Relaxed structures: I-42d SiO2(110) on I4/mmm Tb2O2Te(101)

3 cells of SiO2(110) on 3 of Tb2O2Te(101), with [1-10] along [1-1-1]; the film is strained by +2.8% and −1.5% in the plane and −1.6% along its normal. The learned potential PET-MAD placed the film on the substrate, for up to three pairs of terminations. DFT then relaxed up to 6 Å on each side of the interface, with the rest of the substrate held and the rest of the film rigid, and the same atoms of each slab alone.

The interface (102 O, 33 Si, 36 Tb and 18 Te atoms), relaxed in r2SCAN+rVV10:
189
Lattice="1.9586 6.5192 0 -11.7513 0 0 0 0 53.76" pbc="T T F"
Tb -7.833 1.574 6.595
Tb -3.916 1.574 6.595
Tb 0.001 1.574 6.595
O -9.792 2.525 6.599
O -5.875 2.525 6.599
O -1.958 2.525 6.599
Te -7.837 5.758 7.564
Te -3.92 5.758 7.564
Te -0.003 5.758 7.564
O -7.834 2.284 8.565
O -3.917 2.284 8.565
O 0 2.284 8.565
Tb -9.793 3.325 8.755
Tb -5.876 3.325 8.755
Tb -1.959 3.325 8.755
Tb -7.834 0.651 10.101
Tb -3.917 0.651 10.101
Tb 0 0.651 10.101
O -9.792 1.739 10.373
O -5.875 1.739 10.373
O -1.958 1.739 10.373
Te -7.834 4.707 11.297
Te -3.917 4.707 11.297
Te 0 4.707 11.297
O -7.834 1.153 12.231
O -3.917 1.153 12.231
O 0 1.153 12.231
Tb -9.793 2.199 12.56
Tb -5.876 2.199 12.56
Tb -1.958 2.199 12.56
Tb -9.793 6.038 13.77
Tb -5.876 6.038 13.77
Tb -1.959 6.038 13.77
O -9.793 0.565 14.099
O -5.876 0.565 14.099
O -1.959 0.565 14.099
Te -7.834 3.53 15.033
Te -3.917 3.53 15.033
Te 0 3.53 15.033
O -9.793 6.496 15.967
O -5.876 6.496 15.967
O -1.958 6.496 15.967
Tb -9.793 1.022 16.296
Tb -5.876 1.022 16.296
Tb -1.959 1.022 16.296
Tb -9.793 4.862 17.506
Tb -5.876 4.862 17.506
Tb -1.959 4.862 17.506
O -7.834 5.907 17.835
O -3.917 5.907 17.835
O 0 5.907 17.835
Te -7.834 2.354 18.769
Te -3.917 2.354 18.769
Te 0 2.354 18.769
O -9.793 5.319 19.703
O -5.876 5.319 19.703
O -1.959 5.319 19.703
Tb -7.834 6.365 20.033
Tb -3.917 6.365 20.033
Tb 0 6.365 20.033
Tb -9.793 3.685 21.242
Tb -5.876 3.685 21.242
Tb -1.958 3.685 21.242
O -7.834 4.731 21.571
O -3.917 4.731 21.571
O 0 4.731 21.571
Te -7.876 1.25 22.323
Te -3.91 1.12 22.62
Te -0.019 1.171 22.558
O -9.837 4.122 23.441
O -5.874 4.094 23.448
O -1.893 4.034 23.516
Tb -7.838 5.186 23.736
Tb -3.881 5.118 23.782
Tb -0.012 5.18 23.823
Tb -9.785 2.444 24.85
Tb -5.883 2.472 25.02
Tb -1.909 2.498 25.207
O -3.869 3.502 25.345
O -7.931 3.571 25.325
O 0.113 3.548 25.591
Te -7.828 0.126 25.783
Te -11.697 0.127 26.269
Te -1.964 6.416 26.394
O -5.901 3.119 27.089
Tb -7.495 4.52 27.286
Tb -4.103 4.228 27.436
O -2.21 2.856 27.623
Tb 0.119 4.467 27.622
O -9.455 3.891 28.276
O -5.701 5.394 28.521
Si -1.99 2.807 29.252
O -0.7 3.693 29.509
O -3.463 3.561 29.744
Si -9.291 4.496 29.765
O -7.794 5.162 29.896
O 1.256 5.588 29.867
Si -6.276 5.853 29.915
O -1.942 1.375 30.072
O -8.491 0.915 30.154
Si -1.221 0.199 30.927
O -9.408 3.343 30.872
O -5.169 5.349 31.006
Si -3.938 4.289 31.158
Si -8.521 2.064 31.291
O -7.008 2.554 31.574
O 0.154 0.673 31.652
O -2.575 4.926 31.704
O -0.248 6.052 32.036
O -4.529 3.256 32.239
O -9.231 1.497 32.62
Si -5.957 2.729 32.785
Si -1.358 5.095 32.751
Si -10.587 0.666 32.909
O -5.567 1.273 33.339
O -0.75 3.667 33.255
O -8.128 5.702 33.312
O -6.64 3.636 33.946
O 0.385 1.364 34.132
O -2.017 5.805 34.051
Si -4.655 0.681 34.514
Si -0.085 2.854 34.514
Si -7.266 5.027 34.514
O -3.401 1.584 34.985
O -10.583 3.757 34.985
O -6.013 5.93 34.985
O -5.685 0.495 35.744
O -1.115 2.668 35.744
O -8.297 4.841 35.744
Si -2.37 1.767 36.214
Si -9.551 3.94 36.214
Si -4.982 6.113 36.214
O -1.831 0.322 36.692
O -9.012 2.495 36.692
O -4.442 4.668 36.692
O -7.703 0.323 37.437
O -3.133 2.496 37.437
O -10.314 4.669 37.437
Si -8.246 1.767 37.913
Si -3.676 3.94 37.913
Si 0.894 6.114 37.913
O -11.562 0.498 38.384
O -6.992 2.671 38.384
O -2.422 4.844 38.384
O -9.276 1.582 39.143
O -4.706 3.755 39.143
O -0.136 5.928 39.143
Si -10.531 0.68 39.614
Si -5.961 2.854 39.614
Si -1.391 5.027 39.614
O -5.422 1.408 40.091
O -0.852 3.581 40.091
O -8.033 5.754 40.091
O -11.294 1.41 40.836
O -6.724 3.583 40.836
O -2.154 5.756 40.836
Si -4.655 0.681 41.313
Si -0.085 2.854 41.313
Si -7.266 5.027 41.313
O -3.401 1.584 41.783
O -10.583 3.757 41.783
O -6.013 5.93 41.783
O -5.679 0.487 42.549
O -1.109 2.66 42.549
O -8.291 4.833 42.549
Si -2.386 1.79 43.022
Si -9.567 3.963 43.022
Si -4.997 6.136 43.022
O -1.896 0.35 43.56
O -9.077 2.523 43.56
O -4.507 4.696 43.56
O -7.713 0.381 44.219
O -3.143 2.554 44.219
O -10.325 4.727 44.219
Si -8.324 1.769 44.767
Si -3.754 3.942 44.767
Si 0.816 6.115 44.767
O 0.051 0.545 45.317
O -7.13 2.718 45.317
O -2.56 4.891 45.317
O -9.359 1.412 45.956
O -4.789 3.585 45.956
O -0.219 5.758 45.956
Si -10.419 0.248 46.255
Si -5.849 2.421 46.255
Si -1.279 4.594 46.255
O -5.675 1.196 47.121
O -1.105 3.369 47.121
O -8.287 5.543 47.121

The strained slab of I-42d SiO2(110) alone (66 O and 33 Si atoms), relaxed in r2SCAN+rVV10:
99
Lattice="1.9586 6.5192 0 -11.7513 0 0 0 0 33.6" pbc="T T F"
O -5.852 6.442 7.327
Si -5.906 5.698 8.648
O -7.329 4.707 8.824
O -0.615 3.161 8.977
O -1.681 0.588 9.121
Si -8.707 4.087 9.097
O -4.68 4.697 9.125
Si -1.763 2.194 9.187
O -8.921 2.534 9.215
O -10.015 4.913 9.369
O -3.246 2.568 9.658
O -8.065 0.086 10.04
Si 0.972 6.107 10.182
Si -3.834 3.984 10.259
Si -8.303 1.596 10.425
O -2.543 4.778 10.833
O -11.557 0.407 10.904
O -6.998 2.44 10.86
O -0.094 5.627 11.277
O -4.76 3.654 11.547
O -9.359 1.642 11.658
Si -1.385 4.896 11.945
Si -10.52 0.615 12.112
Si -5.963 2.728 12.059
O -5.399 1.306 12.547
O -0.83 3.472 12.512
O -7.973 5.686 12.524
O -2.013 5.721 13.198
O -6.728 3.48 13.269
O -11.296 1.282 13.353
Si -4.614 0.591 13.749
Si -0.044 2.764 13.749
Si -7.226 4.937 13.749
O -3.361 1.494 14.219
O -10.542 3.667 14.219
O -5.972 5.84 14.219
O -5.645 0.405 14.978
O -1.075 2.578 14.978
O -8.256 4.751 14.978
Si -2.329 1.677 15.449
Si -9.511 3.85 15.449
Si -4.941 6.023 15.449
O -1.79 0.231 15.926
O -8.972 2.404 15.926
O -4.402 4.577 15.926
O -7.662 0.233 16.671
O -3.092 2.406 16.671
O -10.274 4.579 16.671
Si -8.205 1.677 17.148
Si -3.635 3.85 17.148
Si 0.935 6.023 17.148
O -11.521 0.407 17.619
O -6.951 2.581 17.619
O -2.381 4.754 17.619
O -9.235 1.492 18.378
O -4.665 3.665 18.378
O -0.096 5.838 18.378
Si -10.49 0.59 18.848
Si -5.92 2.763 18.848
Si -1.35 4.936 18.848
O -5.381 1.318 19.326
O -0.811 3.491 19.326
O -7.992 5.664 19.326
O -11.253 1.319 20.071
O -6.683 3.493 20.071
O -2.113 5.666 20.071
Si -4.614 0.591 20.547
Si -0.044 2.764 20.547
Si -7.226 4.937 20.547
O -3.361 1.494 21.018
O -10.542 3.667 21.018
O -5.972 5.84 21.018
O -5.639 0.397 21.784
O -1.069 2.57 21.784
O -8.25 4.743 21.784
Si -2.345 1.699 22.257
Si -9.527 3.872 22.257
Si -4.957 6.045 22.257
O -1.855 0.26 22.795
O -9.037 2.433 22.795
O -4.467 4.606 22.795
O -7.673 0.291 23.453
O -3.103 2.464 23.453
O -10.284 4.637 23.453
Si -8.283 1.679 24.002
Si -3.713 3.852 24.002
Si 0.857 6.025 24.002
O 0.092 0.455 24.552
O -7.089 2.628 24.552
O -2.519 4.801 24.552
O -9.319 1.322 25.19
O -4.749 3.495 25.19
O -0.179 5.668 25.19
Si -10.379 0.158 25.489
Si -5.809 2.331 25.489
Si -1.239 4.504 25.489
O -5.635 1.106 26.356
O -1.065 3.279 26.356
O -8.246 5.452 26.356
